Relaxed structures from a DFT study of NbCl5 adsorbed on bare monoclinic ZrO2(-111)

They can include metastable forms and reference structures, such as a clean host or a free molecule. Learned potentials proposed many of the starting structures, and made any amorphous part.

A slab (Cl5NbO72Zr36), relaxed in r2SCAN+rVV10 with the first 36 atoms held:
114
Lattice="11.9703 0 0 -4.9808 11.1149 0 0 0 30" pbc="T T F"
O 8.003 3.232 5
O 2.352 6.937 5
O -3.298 10.642 5
O 10.682 0.442 5.446
O 5.032 4.147 5.446
O -0.619 7.852 5.446
O 4.436 0.532 5.537
O -1.214 4.237 5.537
O 5.106 7.942 5.537
O 8.232 0.659 5.926
Zr 9.528 2.347 5.899
O 2.582 4.364 5.926
Zr 3.877 6.052 5.899
O -3.069 8.069 5.926
Zr -1.773 9.757 5.899
O 1.8 2.027 6.142
O 8.12 5.732 6.142
O 2.47 9.437 6.142
Zr 3.832 2.599 6.155
Zr -1.819 6.304 6.155
Zr 4.501 10.009 6.155
Zr 6.307 0.128 6.431
Zr 0.589 0.353 6.428
Zr 0.657 3.833 6.431
Zr 6.909 4.058 6.428
Zr 6.976 7.538 6.431
Zr 1.258 7.763 6.428
O 5.876 2.143 6.948
O 0.226 5.848 6.948
O 6.546 9.553 6.948
O -0.562 2.257 7.149
O 5.758 5.962 7.149
O 0.108 9.667 7.149
O 8.593 3.098 7.498
O 2.943 6.803 7.498
O -2.708 10.508 7.498
O 3.774 2.96 8.143
O -1.886 6.632 8.131
O 4.441 10.361 8.14
O 6.695 0.215 8.516
O 1.04 3.908 8.522
O 7.357 7.622 8.503
O 0.246 0.313 8.739
O 6.563 4.005 8.736
O 0.912 7.713 8.733
Zr 5.533 2.075 9.058
Zr -0.095 5.772 9.057
Zr 6.203 9.476 9.051
O 4.254 0.472 9.204
O 4.917 7.886 9.219
Zr -0.29 2.296 9.327
O -1.385 4.168 9.279
Zr 6.05 5.999 9.285
Zr 0.398 9.698 9.286
Zr 8.612 3.597 9.514
Zr 2.958 7.299 9.529
Zr -2.68 10.992 9.478
O 9.724 1.722 9.575
O 4.103 5.431 9.595
O -1.568 9.137 9.56
Zr -2.857 7.54 9.742
Zr 8.448 0.123 9.762
Zr 2.814 3.863 9.771
O 1.8 1.887 10.07
O 8.101 5.585 10.069
O 2.457 9.29 10.073
O 7.3 1.983 10.312
O 1.659 5.683 10.29
O -4.011 9.385 10.288
O -1.093 6.71 10.617
O 4.57 2.949 10.682
O 5.258 10.389 10.672
O 6.079 6.535 11.294
O 0.416 10.191 11.308
O -0.282 2.609 11.409
O -2.418 11.024 11.601
O 8.941 3.63 11.683
O 3.22 7.322 11.687
O -3.187 7.471 11.84
O 8.106 0.031 11.856
O 2.453 3.737 11.87
Zr 1.536 1.73 12.204
Zr 7.68 2.032 12.396
Zr 7.726 5.558 12.368
Zr 2.112 9.217 12.371
Zr -3.62 9.469 12.383
Zr 2.021 5.744 12.469
O 6.557 3.859 12.614
O -0.002 5.141 12.561
Zr -1.149 6.992 12.603
O 0.861 7.542 12.634
Zr 4.524 3.293 12.687
Zr 5.193 10.714 12.66
O 0.273 0.198 12.785
Zr -1.3 3.606 12.918
Zr 5.123 7.251 12.899
O 6.434 8.955 12.854
Zr -0.499 10.914 12.924
O 5.791 1.523 12.954
O 9.58 1.624 13.249
O 3.324 1.65 13.241
O 4.01 5.337 13.156
O -1.743 9.083 13.249
O -2.367 5.483 13.316
O 3.993 9.157 13.34
O 6.659 6.382 13.795
O 1.027 10.037 13.804
O 0.715 2.853 13.905
Cl 1.5 5.65 15.094
Cl -1.353 3.662 15.56
Nb 1.145 3.174 15.683
Cl 3.495 3.217 15.745
Cl 1.038 0.937 16.235
Cl 0.799 3.909 17.86

A slab (Cl5NbO72Zr36), relaxed in r2SCAN+rVV10 with the first 36 atoms held:
114
Lattice="11.9703 0 0 -4.9808 11.1149 0 0 0 30" pbc="T T F"
O 8.003 3.232 5
O 2.352 6.937 5
O -3.298 10.642 5
O 10.682 0.442 5.446
O 5.032 4.147 5.446
O -0.619 7.852 5.446
O 4.436 0.532 5.537
O -1.214 4.237 5.537
O 5.106 7.942 5.537
O 8.232 0.659 5.926
Zr 9.528 2.347 5.899
O 2.582 4.364 5.926
Zr 3.877 6.052 5.899
O -3.069 8.069 5.926
Zr -1.773 9.757 5.899
O 1.8 2.027 6.142
O 8.12 5.732 6.142
O 2.47 9.437 6.142
Zr 3.832 2.599 6.155
Zr -1.819 6.304 6.155
Zr 4.501 10.009 6.155
Zr 6.307 0.128 6.431
Zr 0.589 0.353 6.428
Zr 0.657 3.833 6.431
Zr 6.909 4.058 6.428
Zr 6.976 7.538 6.431
Zr 1.258 7.763 6.428
O 5.876 2.143 6.948
O 0.226 5.848 6.948
O 6.546 9.553 6.948
O -0.562 2.257 7.149
O 5.758 5.962 7.149
O 0.108 9.667 7.149
O 8.593 3.098 7.498
O 2.943 6.803 7.498
O -2.708 10.508 7.498
O 3.765 2.948 8.128
O -1.888 6.626 8.142
O 4.437 10.353 8.141
O 6.693 0.2 8.51
O 1.034 3.921 8.514
O 7.356 7.611 8.517
O 0.248 0.305 8.742
O 6.557 4.008 8.721
O 0.915 7.704 8.733
Zr 5.556 2.064 9.064
Zr -0.126 5.767 9.061
Zr 6.21 9.486 9.056
O 4.259 0.473 9.248
Zr -0.262 2.291 9.324
O -1.386 4.158 9.283
Zr 6.022 5.987 9.274
O 4.934 7.874 9.264
Zr 0.406 9.696 9.28
Zr 8.622 3.529 9.505
Zr 2.955 7.308 9.497
O -1.571 9.13 9.547
Zr -2.687 11.004 9.515
O 9.755 1.708 9.569
O 4.068 5.444 9.552
Zr 2.798 3.834 9.743
Zr 8.438 0.14 9.784
Zr -2.837 7.567 9.753
O 8.093 5.552 10.048
O 1.803 1.889 10.069
O 2.475 9.291 10.071
O 7.33 1.985 10.267
O 1.641 5.68 10.322
O -4.007 9.387 10.3
O 4.554 3.033 10.603
O -1.075 6.681 10.664
O 5.236 10.385 10.661
O 0.393 10.082 11.283
O -0.243 2.667 11.38
O 6.021 6.339 11.39
O 3.284 7.307 11.646
O -2.449 11.035 11.662
O 8.912 3.646 11.751
O -3.234 7.414 11.822
O 8.097 0.042 11.889
O 2.479 3.73 11.877
Zr 7.795 5.407 12.136
O 5.664 1.476 12.407
Zr 1.462 1.75 12.354
Zr 1.991 5.71 12.405
Zr 2.079 9.276 12.378
Zr -3.641 9.405 12.44
Zr 7.675 2.03 12.587
Zr 4.524 3.234 12.601
O 6.505 3.886 12.615
Zr 5.188 10.655 12.648
Zr -1.064 7.084 12.667
O 0.944 7.54 12.658
O 6.353 8.764 12.705
O 0.233 0.056 12.761
Zr 4.954 7.242 12.838
Zr -0.53 10.973 12.847
O 0.045 5.192 12.87
Zr -1.115 3.393 13.092
O -1.641 9.051 13.056
O 9.723 1.547 13.167
O 3.897 5.421 13.322
O 3.341 1.712 13.359
O -2.499 5.63 13.426
O 3.958 9.095 13.362
O 0.995 10.114 13.768
O 0.459 2.589 13.857
O 7.069 6.186 14.079
Cl 7.125 1.91 14.959
Nb 8.595 6.222 15.114
Cl -3.822 8.66 15.162
Cl -1.074 7.112 15.425
Cl 9.637 3.966 15.555
Cl 7.745 5.904 17.214
